Relaxed structures from a DFT study of Fe on Zn's site at the intrinsic stacking fault on (111) in ZnSe (F-43m)

They can include metastable forms and reference structures, such as a clean host or a free molecule. Learned potentials proposed many of the starting structures, and made any amorphous part.

A guest at one site (FeSe96Zn95, charge +1, net moment 5 μB), relaxed in r2SCAN:
192
Lattice="12.0207 -6.9402 0 0 13.8803 0 0 0 26.1967" pbc="T T T"
Zn 10.025 -3.434 0.006
Zn 4.033 -0.023 0.006
Zn 1.995 3.506 0.006
Zn 9.983 3.46 0.006
Zn 7.987 6.917 0.006
Zn 2.038 10.4 0.006
Se 6.007 -3.468 2.443
Se 10.011 -3.469 2.445
Se 0 0.001 2.404
Se 4.01 0.006 2.445
Se 8.014 0.001 2.44
Se 2.01 3.47 2.445
Se 6.014 3.473 2.443
Se 10.021 3.465 2.445
Se 0 6.937 2.443
Se 4.007 6.941 2.44
Se 8.011 6.947 2.445
Se 2 10.405 2.445
Zn 8.004 -4.62 3.277
Zn 2.037 -1.175 3.271
Zn 6.017 -1.158 3.273
Zn 10.016 -1.149 3.273
Zn 4.017 2.32 3.277
Zn 8.009 2.309 3.273
Zn 0 2.353 3.271
Zn 2.005 5.791 3.273
Zn 6.003 5.782 3.273
Zn 9.984 5.765 3.271
Zn 0 9.243 3.277
Zn 4.012 9.249 3.273
Se 8.011 -4.624 5.718
Se 1.997 -1.152 5.707
Se 6.009 -1.154 5.716
Se 10.016 -1.158 5.715
Se 0 2.306 5.707
Se 4.01 2.316 5.718
Se 8.016 2.314 5.716
Se 2.005 5.782 5.716
Se 6.012 5.786 5.715
Se 10.024 5.788 5.707
Se 0 9.251 5.718
Se 4.004 9.254 5.716
Zn 10.012 -5.78 6.539
Zn 4.007 -2.313 6.535
Zn 8.012 -2.311 6.542
Zn 2.009 1.16 6.539
Zn 6.013 1.158 6.542
Zn 10.017 1.154 6.542
Zn 0 4.627 6.535
Zn 4.009 4.629 6.542
Zn 8.014 4.627 6.535
Zn 2.004 8.095 6.542
Zn 6.007 8.098 6.542
Zn 0 11.561 6.539
Se 10.018 -5.783 8.983
Se 4.004 -2.311 8.981
Se 8.013 -2.312 8.987
Se 2.003 1.157 8.983
Se 6.011 1.158 8.987
Se 10.017 1.156 8.987
Se 0 4.624 8.981
Se 4.008 4.628 8.987
Se 8.017 4.629 8.981
Se 2.003 8.096 8.987
Se 6.009 8.098 8.987
Se 0 11.568 8.983
Zn 6.008 -3.468 9.81
Zn 10.017 -3.469 9.81
Zn 0 0.001 9.81
Zn 4.007 0.001 9.81
Zn 8.014 0.001 9.813
Zn 2.004 3.471 9.81
Zn 6.013 3.472 9.81
Zn 10.018 3.47 9.81
Zn 0 6.938 9.81
Zn 4.007 6.941 9.813
Zn 8.014 6.941 9.81
Zn 2.003 10.41 9.81
Se 6.009 -3.469 12.266
Se 10.018 -3.47 12.266
Se 0 0.001 12.266
Se 4.006 0 12.266
Se 8.014 0.001 12.268
Se 2.003 3.47 12.266
Se 6.011 3.471 12.266
Se 10.017 3.471 12.266
Se 0 6.939 12.266
Se 4.007 6.941 12.268
Se 8.014 6.941 12.266
Se 2.003 10.411 12.266
Zn 10.017 -5.783 13.089
Zn 4.007 -2.313 13.091
Zn 8.013 -2.314 13.088
Zn 2.003 1.157 13.089
Zn 6.01 1.158 13.088
Zn 10.018 1.157 13.088
Zn 0 4.627 13.091
Zn 4.007 4.627 13.088
Zn 8.014 4.627 13.091
Zn 2.003 8.097 13.088
Zn 6.011 8.098 13.088
Zn 0 11.567 13.089
Se 10.017 -5.783 15.55
Se 8.014 -2.313 15.549
Se 2.003 1.157 15.55
Se 6.01 1.157 15.549
Se 10.017 1.158 15.549
Se 4.007 4.627 15.549
Se 2.003 8.098 15.549
Se 6.011 8.097 15.549
Se 0 11.567 15.55
Se 4.008 -2.313 15.551
Se 0 4.629 15.551
Se 8.013 4.627 15.551
Zn 6.012 -3.471 16.363
Zn 10.017 -3.469 16.361
Zn 0 0.001 16.36
Zn 4.007 0.001 16.361
Zn 8.014 0.001 16.359
Zn 2.004 3.471 16.361
Zn 6.008 3.47 16.363
Zn 10.017 3.47 16.361
Zn 0 6.943 16.363
Zn 4.007 6.941 16.359
Zn 8.014 6.941 16.361
Zn 2.003 10.411 16.361
Se 6.014 -3.472 18.823
Se 10.017 -3.468 18.822
Se 0 0.001 18.822
Se 4.008 0 18.822
Se 8.014 0.001 18.818
Se 2.004 3.472 18.822
Se 6.006 3.468 18.824
Se 10.016 3.47 18.822
Se 0 6.945 18.824
Se 4.007 6.941 18.818
Se 8.012 6.94 18.822
Se 2.005 10.41 18.822
Zn 8.017 -4.628 19.632
Zn 2.005 -1.157 19.62
Zn 6.013 -1.158 19.627
Zn 10.017 -1.153 19.627
Zn 0 2.316 19.62
Zn 4.003 2.312 19.632
Zn 8.011 2.312 19.627
Zn 2.003 5.788 19.627
Zn 6.007 5.783 19.627
Zn 10.016 5.783 19.62
Zn 0 9.259 19.632
Zn 4.01 9.252 19.627
Se 8.018 -4.629 22.102
Se 2.01 -1.16 22.091
Se 6.015 -1.159 22.09
Se 10.017 -1.15 22.09
Se 0 2.322 22.092
Se 4.002 2.312 22.102
Se 8.009 2.311 22.09
Se 2.003 5.79 22.09
Se 6.005 5.781 22.09
Se 10.01 5.78 22.092
Se 0 9.26 22.102
Se 4.012 9.251 22.09
Zn 10.025 -5.787 22.869
Zn 4.019 -2.32 22.897
Zn 8.02 -2.31 22.903
Zn 1.996 1.153 22.87
Zn 6.01 1.151 22.903
Zn 10.012 1.161 22.903
Zn 0 4.642 22.897
Zn 4.001 4.631 22.903
Zn 8.001 4.62 22.897
Zn 2.009 8.102 22.903
Zn 6.011 8.091 22.903
Zn 0 11.577 22.87
Se 10.046 -5.8 25.378
Se 4.013 -2.316 25.359
Se 8.019 -2.317 25.363
Se 1.974 1.141 25.378
Se 6.004 1.156 25.363
Se 10.019 1.164 25.363
Se 0 4.635 25.358
Se 4.002 4.622 25.363
Se 8.007 4.624 25.358
Se 2.002 8.104 25.363
Se 6.017 8.096 25.363
Se 0 11.602 25.378
Zn 6.018 -3.474 26.193
Fe 0 0.001 26.185
Zn 8.014 0.001 26.19
Zn 6.002 3.466 26.193
Zn 0 6.95 26.193
Zn 4.007 6.941 26.19
